Relaxed surfaces of Cd3Te2S (Cc)

Miller indices refer to the conventional cell with roughly a = 7.8 Å, b = 13.4 Å, c = 7.8 Å, beta = 109.5°. A slab's termination, or an adsorbate's site, needn't be the most stable one. Unless it was free, the lattice is the bulk crystal's, which may come from another functional.

A (010) slab (12 Cd, 4 S and 8 Te atoms), relaxed in r2SCAN with the first 8 atoms held:
24
Lattice="7.7298 0 0 2.5615 7.3084 0 0 0 25.8118" pbc="T T F"
Cd 3.959 2.802 11.481
Te 9.003 3.65 11.631
Te 6.419 7.304 11.758
Cd 9.105 6.456 11.908
Cd 7.749 2.563 13.93
Te 5.145 3.667 13.903
S 0.006 0 14.007
Cd 5.023 6.506 14.096
Te 6.307 7.265 6.95
S 8.989 3.634 7.262
Cd 8.649 6.036 7.767
Cd 3.434 2.572 7.872
Cd 7.615 2.869 9.239
S 5.156 3.673 9.378
Cd 5.228 6.264 9.355
Te 0.042 0.046 9.523
S 3.893 0.024 16.09
Te 1.344 3.709 16.114
Cd 8.955 6.567 16.114
Cd 3.954 2.606 16.29
Cd 4.915 6.197 17.721
Cd 7.397 2.534 17.944
Te 10.194 7.185 18.572
Te 5.004 3.614 18.711

A (010) slab (12 Cd, 4 S and 8 Te atoms), relaxed in r2SCAN:
24
Lattice="7.7298 0 0 2.5615 7.3084 0 0 0 25.8966" pbc="T T F"
Te 10.231 7.243 7.091
S 5.173 3.691 7.226
Cd 7.324 2.596 7.79
Cd 4.9 6.074 7.876
Cd 3.998 2.839 9.275
Te 1.355 3.716 9.612
Cd 9.242 6.552 9.636
Te 3.957 0.061 9.726
Te 5.194 3.713 11.746
S 0.073 0.043 11.835
Cd 7.801 2.612 11.901
Cd 5.09 6.545 12.072
Cd 8.955 6.545 13.824
Cd 3.936 2.612 13.996
S 3.938 0.043 14.061
Te 1.329 3.713 14.151
Te 0.092 0.061 16.171
Te 5.22 3.716 16.284
Cd 5.377 6.552 16.261
Cd 7.863 2.839 16.621
Cd 8.764 6.074 18.021
Cd 3.459 2.596 18.106
S 1.308 3.691 18.671
Te 6.366 7.243 18.805

A (101) slab (30 Cd, 10 S and 20 Te atoms), relaxed in r2SCAN with the first 12 atoms held:
60
Lattice="12.6223 0 0 0 13.4266 0 0 0 23.6488" pbc="T T F"
Cd 11.014 0.955 11.666
Cd 4.703 5.758 11.666
Te 12.614 3.293 11.823
Te 6.303 3.42 11.823
S 6.316 7.758 11.827
Te 0.006 7.861 11.813
Cd 4.85 9.856 11.832
Cd 11.162 10.284 11.832
Te 6.318 12.279 11.813
S 0.005 12.382 11.827
Cd 4.65 1.121 11.983
Cd 10.962 5.592 11.983
Te 6.428 3.306 7.054
Te 0.117 3.408 7.054
Te 6.415 7.836 7.126
Te 0.104 12.304 7.126
S 0.159 7.77 7.347
S 6.47 12.37 7.347
Cd 5.194 0.984 7.893
Cd 11.367 1.161 7.945
Cd 5.055 5.552 7.945
Cd 11.505 5.729 7.893
Cd 11.611 9.884 7.856
Cd 5.3 10.256 7.856
Cd 1.612 7.676 9.414
Cd 7.924 12.464 9.414
Cd 7.907 3.15 9.454
Cd 1.596 3.563 9.454
S 9.469 1.087 9.596
S 3.158 5.626 9.596
Cd 7.691 7.842 9.636
Te 3.135 10.048 9.584
Te 9.446 10.092 9.584
Cd 1.38 12.298 9.636
Te 3.073 1.149 9.651
Te 9.384 5.564 9.651
S 3.09 1.085 14.031
Te 9.441 1.143 14.007
Te 3.13 5.571 14.007
S 9.401 5.628 14.031
Cd 7.819 7.687 13.973
Cd 1.508 12.453 13.973
Te 9.426 10.049 14.055
Te 3.115 10.091 14.055
Cd 1.595 3.183 14.203
Cd 7.906 3.53 14.203
Cd 1.445 7.817 14.284
Cd 7.756 12.323 14.284
Cd 5.036 1.021 15.626
Cd 11.347 5.692 15.626
Cd 11.507 1.127 15.841
Cd 5.195 5.587 15.841
Cd 11.573 9.96 15.807
Cd 5.262 10.18 15.807
S 12.57 7.751 16.299
S 6.259 12.389 16.299
Te 6.592 7.866 16.522
Te 0.281 12.274 16.522
Te 6.423 3.231 16.588
Te 0.112 3.482 16.588

A (22-1) slab (24 Cd, 8 S and 16 Te atoms), relaxed in r2SCAN with the first 18 atoms held:
48
Lattice="7.75 0 0 1.3145 14.7663 0 0 0 27.2004" pbc="T T F"
Cd 4.121 0.195 11.279
Te 4.188 3.01 11.548
Cd 1.486 3.858 11.514
Te 1.572 6.616 12.098
Cd 6.69 7.675 12.146
S 6.74 10.212 12.636
Cd 4.396 11.255 12.86
S 4.292 13.806 13.262
Cd 1.875 14.641 13.382
Te 0.386 2.656 13.818
Cd 5.425 3.455 14.044
Te 5.538 6.266 14.338
Cd 2.843 7.061 14.593
Cd 7.958 10.724 14.828
Te 2.91 9.876 14.862
Te 8.045 13.482 15.412
Cd 5.412 14.54 15.46
S 4.148 2.312 15.95
Te 4.445 3.54 6.913
Te 1.698 7.207 7.488
Cd 2.116 4.47 7.869
Te 6.871 10.801 8.033
Cd 7.051 8.072 8.519
Te 4.464 14.678 8.609
Cd 4.52 11.957 8.914
S 0.315 3.334 9.346
Cd 5.581 4.235 9.266
Cd 0.722 0.856 9.431
Cd 3.104 7.64 9.855
S 5.523 6.802 10.043
Te 2.946 10.418 10.587
Cd 7.98 11.253 10.552
Te 8.13 14.062 11.069
Cd 1.725 3.255 16.246
S 1.637 5.868 16.555
Cd 6.918 6.613 16.79
Te 6.859 9.475 17.141
Cd 4.136 10.239 17.334
Te 4.07 13.129 17.559
Cd 5.714 3.155 17.711
Cd 1.408 14.254 17.939
Cd 3.174 6.84 18.266
Te 0.417 2.157 18.526
Cd 1.034 10.395 18.923
Te 5.509 5.58 19.018
Cd 6.26 12.86 18.986
S 3.072 9.112 19.322
S 8.422 12.687 19.898
